Relaxed structures from a DFT study of B on Al's site at the intrinsic stacking fault on (111) in AlN (F-43m)

They can include metastable forms, forms that only their symmetry keeps from distorting, and reference structures, such as a clean host or a free molecule. Many lattices were held, and may come from another functional. Learned potentials proposed many of the starting structures, and made any amorphous part.

A periodic cell with the fault and a point defect at one site (131 Al, 1 B and 132 N atoms), relaxed in r2SCAN:
264
Lattice="9.2651 -5.3492 0 0 10.6984 0 0 0 27.6933" pbc="T T T"
Al 7.721 -2.675 0.015
Al 0.001 -0.001 0.015
Al 3.089 -0.002 0.013
Al 6.176 -0.001 0.015
Al 1.544 2.673 0.013
Al 4.633 2.673 0.013
Al 7.722 2.674 0.015
Al 0 5.348 0.015
Al 3.089 5.347 0.015
Al 6.178 5.348 0.015
Al 1.545 8.022 0.015
Al 4.633 8.022 0.015
N 7.721 -2.675 1.911
N 0.001 -0.001 1.911
N 3.088 -0.002 1.91
N 6.176 -0.001 1.911
N 1.544 2.674 1.91
N 4.633 2.674 1.91
N 7.721 2.674 1.911
N 0 5.348 1.911
N 3.088 5.347 1.911
N 6.177 5.348 1.911
N 1.544 8.022 1.911
N 4.632 8.022 1.911
Al 4.632 -0.893 2.54
Al 7.72 -0.892 2.54
Al 0 1.782 2.54
Al 3.088 1.782 2.538
Al 6.177 1.782 2.54
Al 1.544 4.456 2.54
Al 4.633 4.456 2.54
Al 7.722 4.457 2.541
Al 0 7.131 2.541
Al 3.088 7.13 2.54
Al 6.177 7.131 2.541
Al 1.544 9.805 2.54
N 6.176 -3.567 4.437
N 4.632 -0.893 4.436
N 7.72 -0.892 4.437
N -0.001 1.783 4.436
N 3.088 1.782 4.434
N 6.177 1.783 4.436
N 1.543 4.457 4.436
N 4.633 4.457 4.436
N 7.722 4.457 4.437
N 0 7.131 4.437
N 3.088 7.13 4.437
N 1.544 9.805 4.436
Al 7.721 -4.458 5.066
Al 6.176 -1.784 5.066
Al 9.264 -1.783 5.065
Al 1.544 0.891 5.063
Al 4.632 0.891 5.063
Al 7.721 0.891 5.066
Al 3.088 3.565 5.063
Al 6.178 3.566 5.065
Al 1.544 6.24 5.066
Al 4.632 6.24 5.066
Al 0 8.914 5.066
Al 3.088 8.913 5.065
N 6.177 -1.784 6.963
N 9.263 -1.783 6.96
N 1.544 0.891 6.959
N 4.633 0.891 6.959
N 7.721 0.891 6.963
N 3.088 3.566 6.959
N 6.178 3.566 6.96
N 1.544 6.241 6.963
N 4.632 6.241 6.963
N 7.72 6.24 6.963
N -0.001 8.914 6.963
N 3.088 8.913 6.96
Al 4.633 -2.674 7.592
Al 7.722 -2.676 7.592
Al 0 0 7.59
Al 3.088 -0.002 7.585
Al 6.176 0 7.59
Al 1.543 2.675 7.585
Al 4.634 2.675 7.585
Al 7.72 2.673 7.592
Al 0.001 5.348 7.592
Al 3.088 5.348 7.59
Al 6.175 5.348 7.592
Al 1.544 8.025 7.592
N 4.634 -2.67 9.49
N 7.724 -2.678 9.49
N 0 0 9.487
N 3.089 -0.002 9.479
N 6.177 0 9.487
N 1.543 2.675 9.479
N 4.634 2.675 9.479
N 7.718 2.671 9.491
N 0.004 5.348 9.491
N 3.089 5.349 9.487
N 6.173 5.348 9.491
N 1.543 8.028 9.491
Al 6.177 -3.566 10.117
Al 1.546 -0.884 10.12
Al 4.632 -0.884 10.12
Al 7.722 -0.892 10.113
Al 0.007 1.78 10.12
Al 3.089 1.783 10.097
Al 6.17 1.78 10.12
Al 1.55 4.453 10.12
Al 4.627 4.453 10.12
Al 7.72 4.457 10.113
Al 0 7.132 10.117
Al 3.089 7.133 10.113
N 6.177 -3.566 12.014
N 1.55 -0.874 12.022
N 4.628 -0.874 12.022
N 7.721 -0.891 12.006
N 0.018 1.779 12.021
N 3.089 1.783 11.973
N 6.16 1.779 12.022
N 1.557 4.445 12.022
N 4.621 4.445 12.022
N 7.722 4.458 12.006
N 0.001 7.132 12.015
N 3.089 7.131 12.006
Al 7.731 -4.455 12.634
Al 3.089 -1.784 12.634
Al 6.171 -1.775 12.634
Al 7.712 0.894 12.634
Al -0.001 3.567 12.634
Al 6.179 3.567 12.634
Al 1.548 6.231 12.634
Al 4.63 6.231 12.634
Al 0.007 8.923 12.634
Al 1.585 0.915 12.666
Al 4.593 0.915 12.666
Al 3.089 3.52 12.666
N 7.756 -4.446 14.516
N 6.15 -1.759 14.516
N 9.255 -1.776 14.511
N 7.687 0.904 14.516
N 6.189 3.573 14.511
N 1.552 6.205 14.516
N 4.626 6.205 14.516
N 0.028 8.94 14.516
N 3.089 8.902 14.511
N 1.718 0.991 14.579
N 4.461 0.991 14.58
N 3.089 3.367 14.58
Al 6.178 -3.566 15.123
Al 1.587 -0.854 15.131
Al 4.592 -0.854 15.131
Al 7.711 -0.885 15.13
Al 0.054 1.801 15.131
Al 6.125 1.801 15.131
Al 1.557 4.403 15.131
Al 4.622 4.403 15.131
Al 7.733 4.464 15.13
Al 0.001 7.133 15.123
Al 3.089 7.119 15.13
B 3.09 1.783 15.151
N 3.09 1.783 16.798
N 6.178 -3.566 17.004
N 1.552 -0.893 17.006
N 4.627 -0.893 17.006
N 7.717 -0.889 17.01
N 0.004 1.79 17.005
N 6.176 1.79 17.005
N 1.541 4.453 17.006
N 4.639 4.453 17.005
N 7.727 4.461 17.01
N 0.001 7.133 17.004
N 3.09 7.127 17.01
Al 7.727 -4.453 17.62
Al 6.172 -1.782 17.62
Al 9.262 -1.78 17.626
Al 1.564 0.902 17.562
Al 4.616 0.902 17.562
Al 7.718 0.896 17.62
Al 3.09 3.545 17.562
Al 6.183 3.569 17.626
Al 1.544 6.235 17.62
Al 4.636 6.235 17.62
Al 0.007 8.917 17.62
Al 3.09 8.91 17.626
N 7.726 -4.454 19.513
N 6.173 -1.782 19.513
N 9.262 -1.781 19.516
N 1.56 0.9 19.471
N 4.62 0.9 19.471
N 7.719 0.896 19.513
N 3.09 3.549 19.471
N 6.183 3.569 19.516
N 1.544 6.236 19.513
N 4.636 6.236 19.513
N 0.007 8.916 19.513
N 3.09 8.91 19.516
Al 7.719 -2.672 20.141
Al 0.013 0.007 20.124
Al 3.09 0.001 20.123
Al 6.167 0.006 20.124
Al 9.262 0.001 20.141
Al 1.547 2.674 20.123
Al 4.633 2.674 20.123
Al 7.726 2.678 20.141
Al 3.09 5.336 20.124
Al 6.183 5.351 20.141
Al 1.547 8.019 20.141
Al 4.633 8.019 20.141
N 7.72 -2.673 22.035
N 0.008 0.003 22.023
N 3.09 0.001 22.021
N 6.172 0.003 22.023
N 9.264 0 22.035
N 1.547 2.673 22.021
N 4.633 2.674 22.021
N 7.725 2.676 22.035
N 3.09 5.341 22.023
N 6.181 5.35 22.035
N 1.546 8.02 22.035
N 4.633 8.02 22.035
Al 6.178 -3.567 22.664
Al 1.548 -0.892 22.656
Al 4.632 -0.892 22.656
Al 7.717 -0.889 22.658
Al 0.002 1.785 22.656
Al 3.09 1.783 22.652
Al 6.177 1.785 22.656
Al 1.544 4.455 22.656
Al 4.635 4.455 22.656
Al 7.728 4.46 22.658
Al 0.001 7.132 22.664
Al 3.09 7.125 22.658
N 3.09 1.782 24.55
N 6.178 -3.567 24.559
N 1.546 -0.892 24.553
N 4.632 -0.892 24.553
N 7.719 -0.891 24.555
N 0.002 1.783 24.553
N 6.177 1.783 24.553
N 1.545 4.456 24.553
N 4.634 4.456 24.553
N 7.725 4.458 24.555
N 0.001 7.131 24.559
N 3.089 7.128 24.555
Al 7.723 -4.458 25.185
Al 6.176 -1.783 25.185
Al 1.546 0.891 25.181
Al 4.633 0.891 25.181
Al 7.721 0.892 25.185
Al 0 3.566 25.182
Al 3.089 3.564 25.181
Al 6.179 3.566 25.182
Al 1.545 6.238 25.185
Al 4.634 6.238 25.184
Al 0.003 8.915 25.185
Al 3.089 8.912 25.182
N 7.722 -4.458 27.08
N 6.176 -1.784 27.08
N 1.545 0.89 27.078
N 4.633 0.89 27.078
N 7.721 0.891 27.08
N 0 3.565 27.078
N 3.089 3.564 27.078
N 6.178 3.565 27.079
N 1.545 6.238 27.08
N 4.633 6.238 27.08
N 0.001 8.914 27.08
N 3.089 8.913 27.078

A periodic cell with the fault and a point defect at one site (131 Al, 1 B and 132 N atoms), relaxed in r2SCAN:
264
Lattice="9.2651 -5.3492 0 0 10.6984 0 0 0 27.6933" pbc="T T T"
Al 4.633 -2.675 0.018
Al 7.722 -2.675 0.018
Al 0 0 0.019
Al 3.089 0 0.019
Al 6.177 0 0.018
Al 1.545 2.675 0.019
Al 4.633 2.674 0.018
Al 7.721 2.675 0.018
Al 0.001 5.349 0.018
Al 3.089 5.349 0.018
Al 6.177 5.349 0.018
Al 1.545 8.024 0.018
N 4.633 -2.675 1.915
N 7.721 -2.676 1.914
N 3.089 -0.001 1.916
N 6.177 -0.001 1.915
N 1.544 2.674 1.916
N 4.632 2.674 1.914
N 7.72 2.674 1.915
N 0 5.349 1.915
N 3.088 5.349 1.915
N 6.177 5.348 1.915
N 1.544 8.024 1.914
N 0 10.697 1.916
Al 6.177 -3.567 2.543
Al 1.544 -0.892 2.545
Al 4.633 -0.893 2.546
Al 7.721 -0.893 2.543
Al 0 1.782 2.545
Al 3.088 1.782 2.545
Al 6.176 1.782 2.543
Al 1.544 4.458 2.546
Al 4.632 4.457 2.543
Al 7.72 4.456 2.546
Al 0 7.132 2.543
Al 3.088 7.132 2.543
N 6.178 -3.568 4.439
N 1.544 -0.892 4.442
N 4.634 -0.894 4.443
N 7.722 -0.893 4.439
N 0 1.782 4.442
N 3.088 1.782 4.442
N 6.176 1.782 4.438
N 1.544 4.459 4.443
N 4.631 4.456 4.439
N 7.719 4.456 4.443
N 0 7.133 4.439
N 3.088 7.133 4.438
Al 3.089 -1.784 5.07
Al 6.18 -1.786 5.07
Al 1.544 0.891 5.07
Al 4.633 0.89 5.07
Al 7.721 0.891 5.064
Al 0 3.566 5.07
Al 3.088 3.566 5.07
Al 6.173 3.563 5.07
Al 1.544 6.244 5.07
Al 4.632 6.24 5.064
Al 7.72 6.24 5.07
Al -0.001 8.914 5.07
N 3.091 -1.783 6.967
N 6.186 -1.789 6.968
N 1.544 0.891 6.967
N 4.633 0.889 6.967
N 7.721 0.891 6.958
N 0.002 3.568 6.967
N 3.087 3.567 6.967
N 6.167 3.56 6.968
N 9.263 3.566 6.967
N 4.633 6.24 6.958
N 7.72 6.238 6.967
N 1.544 6.251 6.968
Al 4.638 -2.677 7.588
Al 7.732 -2.681 7.606
Al 0 -0.001 7.596
Al 3.089 -0.001 7.596
Al 6.181 -0.004 7.588
Al 1.544 2.674 7.596
Al 4.622 2.668 7.606
Al 7.716 2.672 7.588
Al 6.173 5.346 7.588
Al 0.001 5.354 7.588
Al 3.088 5.354 7.588
Al 1.544 8.035 7.606
N 4.644 -2.679 9.482
N 7.749 -2.691 9.512
N 3.092 -0.002 9.489
N 6.186 -0.008 9.482
N 1.545 2.679 9.489
N 4.606 2.659 9.512
N 7.71 2.67 9.482
N 6.168 5.341 9.482
N 9.262 5.347 9.489
N 0.003 5.361 9.482
N 3.087 5.361 9.482
N 1.545 8.055 9.512
Al 4.64 -0.896 10.106
Al 7.734 -0.897 10.113
Al 6.166 1.774 10.113
Al 9.263 1.797 10.113
Al 1.545 4.466 10.106
Al 4.62 4.453 10.113
Al 7.714 4.453 10.106
Al 3.091 7.146 10.113
Al 6.188 7.123 10.113
Al 1.545 -0.849 10.152
Al 0.037 1.761 10.152
Al 3.052 1.762 10.152
N 6.211 -3.58 12.005
N 4.644 -0.897 11.995
N 7.751 -0.913 12.005
N 6.144 1.769 12.005
N 4.604 4.436 12.005
N 1.545 4.47 11.995
N 7.711 4.452 11.995
N 0.005 7.168 12.005
N 3.085 7.168 12.005
N 1.545 -0.698 12.074
N 0.169 1.686 12.074
N 2.921 1.686 12.074
Al 7.775 -4.476 12.632
Al 6.19 -1.79 12.625
Al 3.079 -1.728 12.631
B 1.545 0.892 12.638
Al 4.58 0.873 12.632
Al 7.722 0.892 12.625
Al 0.043 3.53 12.632
Al 3.047 3.53 12.632
Al 6.165 3.559 12.625
Al 4.633 6.241 12.625
Al 1.545 6.255 12.625
Al 0.011 8.97 12.632
N 1.545 0.892 14.292
N 3.094 -1.778 14.505
N 6.182 -1.785 14.505
N 4.632 0.886 14.505
N 7.722 0.892 14.505
N 0.007 3.569 14.505
N 3.083 3.568 14.506
N 6.174 3.564 14.506
N 9.261 3.571 14.505
N 1.545 6.246 14.505
N 4.634 6.241 14.505
N 7.723 6.235 14.506
Al 6.182 -3.568 15.119
Al 1.545 -0.867 15.061
Al 4.638 -0.894 15.123
Al 7.726 -0.893 15.119
Al 0.021 1.772 15.061
Al 3.069 1.771 15.061
Al 6.174 1.781 15.119
Al 1.545 4.464 15.123
Al 4.629 4.456 15.119
Al 7.717 4.455 15.123
Al 0.001 7.137 15.119
Al 3.09 7.138 15.119
N 6.18 -3.566 17.003
N 1.545 -0.874 16.963
N 4.636 -0.893 17.003
N 7.724 -0.893 17.003
N 0.016 1.775 16.963
N 3.075 1.775 16.963
N 6.176 1.783 17.003
N 1.545 4.461 17.003
N 4.632 4.457 17.003
N 7.719 4.457 17.003
N 0.001 7.135 17.003
N 3.089 7.135 17.003
Al 7.73 -4.456 17.606
Al 3.085 -1.776 17.605
Al 6.179 -1.783 17.62
Al 1.545 0.892 17.613
Al 4.626 0.893 17.605
Al 7.722 0.892 17.619
Al 0.004 3.559 17.605
Al 3.086 3.559 17.606
Al 6.176 3.566 17.62
Al 1.545 6.243 17.62
Al 4.634 6.241 17.619
Al 0.006 8.922 17.605
N 7.726 -4.455 19.504
N 3.085 -1.78 19.504
N 6.176 -1.782 19.514
N 1.545 0.892 19.506
N 4.63 0.894 19.504
N 7.722 0.892 19.513
N 0.001 3.562 19.504
N 3.089 3.562 19.504
N 6.179 3.567 19.514
N 1.545 6.24 19.514
N 4.634 6.241 19.513
N 0.005 8.918 19.504
Al 4.63 -2.673 20.137
Al 7.721 -2.674 20.137
Al 0.002 0.001 20.136
Al 3.089 0.001 20.136
Al 6.175 0.003 20.137
Al 1.545 2.674 20.136
Al 4.634 2.675 20.137
Al 7.725 2.676 20.137
Al 0.001 5.346 20.137
Al 3.09 5.346 20.137
Al 6.18 5.352 20.137
Al 1.545 8.024 20.137
N 4.632 -2.674 22.033
N 7.721 -2.674 22.033
N 0.001 0 22.032
N 3.089 0 22.032
N 6.176 0.001 22.033
N 1.545 2.674 22.032
N 4.634 2.675 22.033
N 7.723 2.675 22.033
N 0.001 5.347 22.033
N 3.089 5.348 22.033
N 6.179 5.35 22.033
N 1.545 8.024 22.033
Al 6.177 -3.565 22.662
Al 1.545 -0.892 22.662
Al 4.633 -0.891 22.662
Al 7.721 -0.891 22.662
Al 0.001 1.783 22.662
Al 3.089 1.783 22.662
Al 6.178 1.784 22.662
Al 1.545 4.457 22.662
Al 4.634 4.458 22.662
Al 7.722 4.458 22.662
Al 0.001 7.131 22.662
Al 3.089 7.131 22.662
N 6.177 -3.566 24.558
N 1.545 -0.892 24.558
N 4.633 -0.892 24.558
N 7.721 -0.892 24.558
N 0.001 1.783 24.558
N 3.089 1.783 24.558
N 6.177 1.783 24.558
N 1.545 4.457 24.558
N 4.633 4.458 24.558
N 7.722 4.458 24.558
N 0.001 7.132 24.558
N 3.089 7.132 24.558
Al 7.721 -4.458 25.187
Al 3.089 -1.783 25.187
Al 6.177 -1.783 25.187
Al 1.545 0.891 25.188
Al 4.633 0.892 25.187
Al 7.721 0.891 25.187
Al 0 3.566 25.187
Al 3.089 3.566 25.187
Al 6.177 3.566 25.187
Al 1.545 6.24 25.187
Al 4.633 6.241 25.187
Al 0.001 8.915 25.187
N 7.722 -4.458 27.083
N 3.089 -1.783 27.083
N 6.177 -1.783 27.083
N 1.545 0.891 27.084
N 4.633 0.891 27.083
N 7.721 0.891 27.083
N 0.001 3.566 27.083
N 3.089 3.566 27.083
N 6.177 3.566 27.083
N 1.545 6.241 27.083
N 4.633 6.241 27.083
N 0 8.915 27.083

A periodic cell with the fault and a point defect at one site (131 Al, 1 B and 132 N atoms), relaxed in r2SCAN:
264
Lattice="9.2651 -5.3492 0 0 10.6984 0 0 0 27.6933" pbc="T T T"
Al 4.632 -2.675 0.012
Al 7.72 -2.674 0.01
Al 0.001 0 0.009
Al 3.088 0 0.009
Al 6.176 0 0.012
Al 1.545 2.673 0.009
Al 4.635 2.675 0.01
Al 7.723 2.675 0.012
Al 0 5.347 0.012
Al 3.089 5.347 0.012
Al 6.178 5.35 0.012
Al 1.545 8.021 0.01
N 4.632 -2.675 1.908
N 7.721 -2.675 1.907
N 0.001 0 1.906
N 3.089 0 1.906
N 6.177 0 1.908
N 1.545 2.674 1.906
N 4.634 2.674 1.907
N 7.722 2.674 1.908
N 0 5.348 1.908
N 3.089 5.348 1.908
N 6.178 5.349 1.908
N 1.545 8.022 1.907
Al 6.177 -3.566 2.537
Al 1.545 -0.893 2.535
Al 4.632 -0.892 2.537
Al 7.721 -0.892 2.537
Al 0 1.783 2.535
Al 3.089 1.783 2.535
Al 6.178 1.783 2.537
Al 1.545 4.456 2.537
Al 4.634 4.457 2.537
Al 7.722 4.457 2.537
Al 0.001 7.131 2.537
Al 3.089 7.131 2.537
N 6.177 -3.566 4.433
N 1.545 -0.893 4.432
N 4.632 -0.892 4.433
N 7.721 -0.892 4.433
N 0 1.783 4.432
N 3.089 1.783 4.432
N 6.178 1.783 4.433
N 1.545 4.456 4.433
N 4.634 4.457 4.433
N 7.722 4.457 4.433
N 0.001 7.131 4.433
N 3.089 7.131 4.433
Al 7.721 -4.458 5.061
Al 3.089 -1.784 5.061
Al 6.176 -1.783 5.062
Al 1.545 0.891 5.06
Al 4.633 0.891 5.061
Al 7.721 0.891 5.063
Al 0 3.565 5.061
Al 3.089 3.565 5.061
Al 6.178 3.566 5.062
Al 1.545 6.239 5.062
Al 4.633 6.24 5.063
Al 0.001 8.914 5.061
N 7.721 -4.458 6.957
N 6.176 -1.783 6.958
N 1.545 0.891 6.955
N 4.634 0.891 6.957
N 7.721 0.891 6.96
N 0 3.566 6.957
N 3.09 3.566 6.957
N 6.179 3.566 6.958
N 1.545 6.238 6.958
N 4.633 6.24 6.96
N 0.001 8.914 6.957
N 3.089 8.914 6.957
Al 4.633 -2.675 7.588
Al 7.72 -2.675 7.585
Al 0 -0.001 7.584
Al 3.089 -0.001 7.583
Al 6.177 -0.001 7.588
Al 1.545 2.674 7.583
Al 4.634 2.674 7.585
Al 7.722 2.674 7.588
Al 0.001 5.348 7.588
Al 3.089 5.348 7.588
Al 6.178 5.348 7.588
Al 1.545 8.021 7.585
N 4.633 -2.675 9.485
N 7.719 -2.674 9.481
N 3.089 -0.001 9.479
N 6.177 -0.001 9.485
N 1.545 2.674 9.479
N 4.635 2.675 9.481
N 7.721 2.674 9.485
N 0.001 5.348 9.485
N 3.088 5.348 9.485
N 6.177 5.348 9.485
N 1.545 8.021 9.481
N 0 10.697 9.479
Al 6.178 -3.567 10.114
Al 4.631 -0.892 10.114
Al 7.722 -0.893 10.114
Al -0.001 1.783 10.105
Al 3.09 1.783 10.105
Al 6.177 1.782 10.114
Al 1.545 4.455 10.114
Al 4.632 4.456 10.114
Al 7.723 4.458 10.114
Al 0.001 7.132 10.114
Al 3.089 7.132 10.114
Al 1.545 9.804 10.105
N 6.179 -3.568 12.011
N 4.63 -0.891 12.012
N 7.723 -0.894 12.011
N -0.001 1.783 11.996
N 3.09 1.783 11.996
N 6.175 1.781 12.011
N 1.545 4.453 12.012
N 4.631 4.455 12.011
N 7.724 4.459 12.012
N 0 7.134 12.011
N 3.089 7.134 12.011
N 1.545 9.804 11.996
Al 7.729 -4.455 12.641
Al 3.082 -1.779 12.641
Al 6.176 -1.783 12.634
Al 1.545 0.89 12.614
Al 4.625 0.894 12.641
Al 7.721 0.891 12.637
Al 0.001 3.557 12.641
Al 3.088 3.557 12.641
Al 6.178 3.566 12.634
Al 1.545 6.238 12.634
Al 4.633 6.24 12.637
Al 0.007 8.919 12.641
N 7.739 -4.453 14.532
N 3.075 -1.772 14.531
N 6.176 -1.783 14.517
N 1.544 0.891 14.479
N 4.615 0.896 14.532
N 7.721 0.891 14.524
N 0.004 3.547 14.532
N 3.085 3.547 14.532
N 6.178 3.566 14.517
N 1.544 6.238 14.517
N 4.633 6.24 14.524
N 0.014 8.927 14.531
Al 6.186 -3.568 15.133
Al 4.632 -0.892 15.136
Al 7.727 -0.9 15.134
Al 6.168 1.781 15.133
Al 4.627 4.449 15.133
Al 1.545 4.456 15.135
Al 7.722 4.457 15.136
Al 0.004 7.14 15.133
Al 3.085 7.14 15.133
Al 1.545 -0.845 15.166
Al 0.041 1.759 15.166
Al 3.048 1.758 15.166
N 6.21 -3.577 17.016
N 4.64 -0.897 17.015
N 7.747 -0.916 17.016
N 6.144 1.772 17.016
N 4.607 4.433 17.016
N 1.545 4.465 17.015
N 7.714 4.452 17.015
N 0.008 7.165 17.016
N 3.081 7.165 17.016
N 1.544 -0.691 17.077
N 0.175 1.681 17.077
N 2.914 1.681 17.077
Al 7.775 -4.47 17.631
Al 6.185 -1.789 17.63
Al 3.071 -1.731 17.631
B 1.545 0.891 17.643
Al 4.579 0.879 17.631
Al 7.721 0.891 17.623
Al 0.037 3.524 17.631
Al 3.052 3.524 17.631
Al 6.169 3.56 17.63
Al 1.545 6.249 17.63
Al 4.633 6.24 17.623
Al 0.018 8.967 17.631
N 1.545 0.891 19.31
N 7.725 -4.454 19.516
N 6.175 -1.782 19.52
N 9.264 -1.789 19.516
N 4.63 0.895 19.516
N 7.721 0.891 19.514
N 3.091 3.561 19.516
N 6.18 3.567 19.52
N 1.545 6.237 19.52
N 4.633 6.24 19.514
N 0.006 8.915 19.516
N 3.084 8.915 19.516
Al 7.719 -2.674 20.143
Al 0.02 0.011 20.088
Al 3.069 0.01 20.088
Al 6.174 0.003 20.139
Al 1.545 2.651 20.088
Al 4.635 2.675 20.143
Al 7.726 2.675 20.14
Al -0.001 5.344 20.139
Al 3.09 5.344 20.139
Al 6.181 5.352 20.139
Al 1.545 8.02 20.143
Al 4.628 8.024 20.139
N 7.718 -2.673 22.035
N 0.015 0.008 21.995
N 3.074 0.008 21.995
N 6.174 0.003 22.033
N 9.264 -0.005 22.033
N 1.545 2.657 21.995
N 4.637 2.676 22.035
N 7.726 2.674 22.033
N 3.091 5.344 22.033
N 6.18 5.352 22.033
N 1.545 8.019 22.035
N 4.628 8.024 22.033
Al 1.545 -0.891 22.645
Al 4.622 -0.886 22.644
Al 0.001 1.782 22.645
Al 3.088 1.782 22.645
Al 1.545 4.445 22.644
Al 7.732 4.463 22.644
Al 6.174 -3.564 22.662
Al 7.717 -0.891 22.662
Al 6.18 1.786 22.662
Al 4.637 4.458 22.662
Al 0.002 7.127 22.662
Al 3.088 7.127 22.662
N 1.545 -0.891 24.543
N 4.627 -0.889 24.544
N 0.001 1.782 24.543
N 3.088 1.782 24.543
N 1.545 4.45 24.544
N 7.728 4.461 24.544
N 6.175 -3.565 24.557
N 7.719 -0.891 24.557
N 6.179 1.784 24.557
N 4.636 4.458 24.557
N 0.001 7.129 24.557
N 3.088 7.129 24.557
Al 7.722 -4.456 25.178
Al 6.172 -1.781 25.18
Al 1.545 0.891 25.175
Al 4.632 0.893 25.178
Al 7.721 0.891 25.185
Al -0.001 3.564 25.178
Al 3.09 3.564 25.178
Al 6.182 3.569 25.18
Al 1.545 6.234 25.18
Al 4.633 6.24 25.186
Al 0.003 8.915 25.178
Al 3.087 8.915 25.178
N 7.722 -4.457 27.075
N 3.088 -1.783 27.075
N 6.174 -1.782 27.076
N 1.545 0.891 27.072
N 4.632 0.892 27.075
N 7.721 0.891 27.08
N 0 3.565 27.074
N 3.089 3.565 27.074
N 6.18 3.567 27.076
N 1.545 6.237 27.076
N 4.633 6.24 27.08
N 0.002 8.915 27.074
